Relaxed structures from a DFT study of CH2CH(CH2)OH adsorbed on Ir(111)

They can include metastable forms and reference structures, such as a clean host or a free molecule. Learned potentials proposed many of the starting structures, and made any amorphous part.

A slab (C3H6Ir96O), relaxed in rev-vdW-DF2 with the first 64 atoms held:
106
Lattice="10.9144 0 0 -5.4572 9.4522 0 0 0 27.5" pbc="T T F"
Ir 1.364 0.788 6
Ir 4.093 0.788 6
Ir 6.822 0.788 6
Ir 9.55 0.788 6
Ir 0 3.151 6
Ir 2.729 3.151 6
Ir 5.457 3.151 6
Ir 8.186 3.151 6
Ir -1.364 5.514 6
Ir 1.364 5.514 6
Ir 4.093 5.514 6
Ir 6.822 5.514 6
Ir -2.729 7.877 6
Ir 0 7.877 6
Ir 2.729 7.877 6
Ir 5.457 7.877 6
Ir 0 0 8.228
Ir 2.729 0 8.228
Ir 5.457 0 8.228
Ir 8.186 0 8.228
Ir -1.364 2.363 8.228
Ir 1.364 2.363 8.228
Ir 4.093 2.363 8.228
Ir 6.822 2.363 8.228
Ir -2.729 4.726 8.228
Ir 0 4.726 8.228
Ir 2.729 4.726 8.228
Ir 5.457 4.726 8.228
Ir -4.093 7.089 8.228
Ir -1.364 7.089 8.228
Ir 1.364 7.089 8.228
Ir 4.093 7.089 8.228
Ir 0 1.575 10.456
Ir 2.729 1.575 10.456
Ir 5.457 1.575 10.456
Ir 8.186 1.575 10.456
Ir -1.364 3.938 10.456
Ir 1.364 3.938 10.456
Ir 4.093 3.938 10.456
Ir 6.822 3.938 10.456
Ir -2.729 6.301 10.456
Ir 0 6.301 10.456
Ir 2.729 6.301 10.456
Ir 5.457 6.301 10.456
Ir -4.093 8.665 10.456
Ir -1.364 8.665 10.456
Ir 1.364 8.665 10.456
Ir 4.093 8.665 10.456
Ir 1.364 0.788 12.684
Ir 4.093 0.788 12.684
Ir 6.822 0.788 12.684
Ir 9.55 0.788 12.684
Ir 0 3.151 12.684
Ir 2.729 3.151 12.684
Ir 5.457 3.151 12.684
Ir 8.186 3.151 12.684
Ir -1.364 5.514 12.684
Ir 1.364 5.514 12.684
Ir 4.093 5.514 12.684
Ir 6.822 5.514 12.684
Ir -2.729 7.877 12.684
Ir 0 7.877 12.684
Ir 2.729 7.877 12.684
Ir 5.457 7.877 12.684
Ir 10.909 0.002 14.947
Ir -1.348 2.348 14.913
Ir 1.357 2.347 14.916
Ir 4.091 2.357 14.893
Ir 6.836 2.355 14.902
Ir -2.723 4.72 14.897
Ir 0.007 4.717 14.894
Ir 2.734 4.723 14.9
Ir 5.463 4.73 14.891
Ir -4.093 7.103 14.92
Ir -1.362 7.086 14.899
Ir 1.375 7.087 14.894
Ir 4.103 7.103 14.917
Ir -2.743 9.443 14.921
Ir 2.748 9.446 14.912
Ir 0.007 9.45 14.898
Ir 2.771 1.583 17.067
Ir 5.47 1.571 17.08
Ir 8.176 1.582 17.071
Ir -1.353 3.944 17.075
Ir 1.379 3.945 17.077
Ir 4.108 3.931 17.077
Ir 6.832 3.93 17.081
Ir -2.706 6.278 17.083
Ir 0.013 6.293 17.08
Ir 2.73 6.282 17.077
Ir 5.472 6.262 17.071
Ir -4.057 8.649 17.121
Ir -1.333 8.656 17.078
Ir 1.363 8.652 17.074
Ir 0.014 1.594 17.184
Ir 4.076 8.643 17.179
C 0.075 1.412 19.299
O -4.234 8.744 19.308
C 4.209 8.704 19.295
H -4.281 7.803 19.579
H 0.989 1.893 19.679
H -0.792 1.961 19.697
H 4.172 7.676 19.693
H 3.322 9.235 19.678
C 5.447 9.432 19.769
H -5.393 9.391 20.877

A slab (C3H6Ir96O), relaxed in rev-vdW-DF2 with the first 64 atoms held:
106
Lattice="10.9144 0 0 -5.4572 9.4522 0 0 0 27.5" pbc="T T F"
Ir 1.364 0.788 6
Ir 4.093 0.788 6
Ir 6.822 0.788 6
Ir 9.55 0.788 6
Ir 0 3.151 6
Ir 2.729 3.151 6
Ir 5.457 3.151 6
Ir 8.186 3.151 6
Ir -1.364 5.514 6
Ir 1.364 5.514 6
Ir 4.093 5.514 6
Ir 6.822 5.514 6
Ir -2.729 7.877 6
Ir 0 7.877 6
Ir 2.729 7.877 6
Ir 5.457 7.877 6
Ir 0 0 8.228
Ir 2.729 0 8.228
Ir 5.457 0 8.228
Ir 8.186 0 8.228
Ir -1.364 2.363 8.228
Ir 1.364 2.363 8.228
Ir 4.093 2.363 8.228
Ir 6.822 2.363 8.228
Ir -2.729 4.726 8.228
Ir 0 4.726 8.228
Ir 2.729 4.726 8.228
Ir 5.457 4.726 8.228
Ir -4.093 7.089 8.228
Ir -1.364 7.089 8.228
Ir 1.364 7.089 8.228
Ir 4.093 7.089 8.228
Ir 0 1.575 10.456
Ir 2.729 1.575 10.456
Ir 5.457 1.575 10.456
Ir 8.186 1.575 10.456
Ir -1.364 3.938 10.456
Ir 1.364 3.938 10.456
Ir 4.093 3.938 10.456
Ir 6.822 3.938 10.456
Ir -2.729 6.301 10.456
Ir 0 6.301 10.456
Ir 2.729 6.301 10.456
Ir 5.457 6.301 10.456
Ir -4.093 8.665 10.456
Ir -1.364 8.665 10.456
Ir 1.364 8.665 10.456
Ir 4.093 8.665 10.456
Ir 1.364 0.788 12.684
Ir 4.093 0.788 12.684
Ir 6.822 0.788 12.684
Ir 9.55 0.788 12.684
Ir 0 3.151 12.684
Ir 2.729 3.151 12.684
Ir 5.457 3.151 12.684
Ir 8.186 3.151 12.684
Ir -1.364 5.514 12.684
Ir 1.364 5.514 12.684
Ir 4.093 5.514 12.684
Ir 6.822 5.514 12.684
Ir -2.729 7.877 12.684
Ir 0 7.877 12.684
Ir 2.729 7.877 12.684
Ir 5.457 7.877 12.684
Ir 0.009 0 14.897
Ir 2.735 0.016 14.924
Ir 5.459 -0.001 14.898
Ir -1.357 2.362 14.893
Ir 1.374 2.376 14.917
Ir 4.095 2.375 14.916
Ir 6.823 2.362 14.892
Ir -2.724 4.724 14.899
Ir 0.015 4.719 14.911
Ir 2.733 4.707 14.939
Ir 5.451 4.716 14.91
Ir -1.359 7.084 14.901
Ir 1.371 7.076 14.9
Ir 4.094 7.074 14.898
Ir 6.824 7.082 14.896
Ir 2.734 9.445 14.895
Ir -0.014 1.549 17.069
Ir 2.74 1.539 17.104
Ir 5.494 1.547 17.069
Ir 8.197 1.565 17.077
Ir -1.366 3.926 17.073
Ir 6.849 3.928 17.073
Ir -2.72 6.291 17.079
Ir 0.01 6.3 17.077
Ir 2.739 6.32 17.08
Ir 5.468 6.3 17.076
Ir -4.086 8.644 17.083
Ir -1.347 8.643 17.083
Ir 1.379 8.653 17.081
Ir 4.105 8.653 17.082
Ir 1.356 3.929 17.185
Ir 4.125 3.93 17.181
H 2.744 1.944 19.01
C 1.486 3.708 19.28
C 4.014 3.702 19.279
C 2.746 2.962 19.646
H 4.907 3.16 19.631
H 0.6 3.178 19.656
H 1.515 4.715 19.729
H 4.001 4.702 19.741
O 2.681 2.56 20.995
H 3.568 2.272 21.279
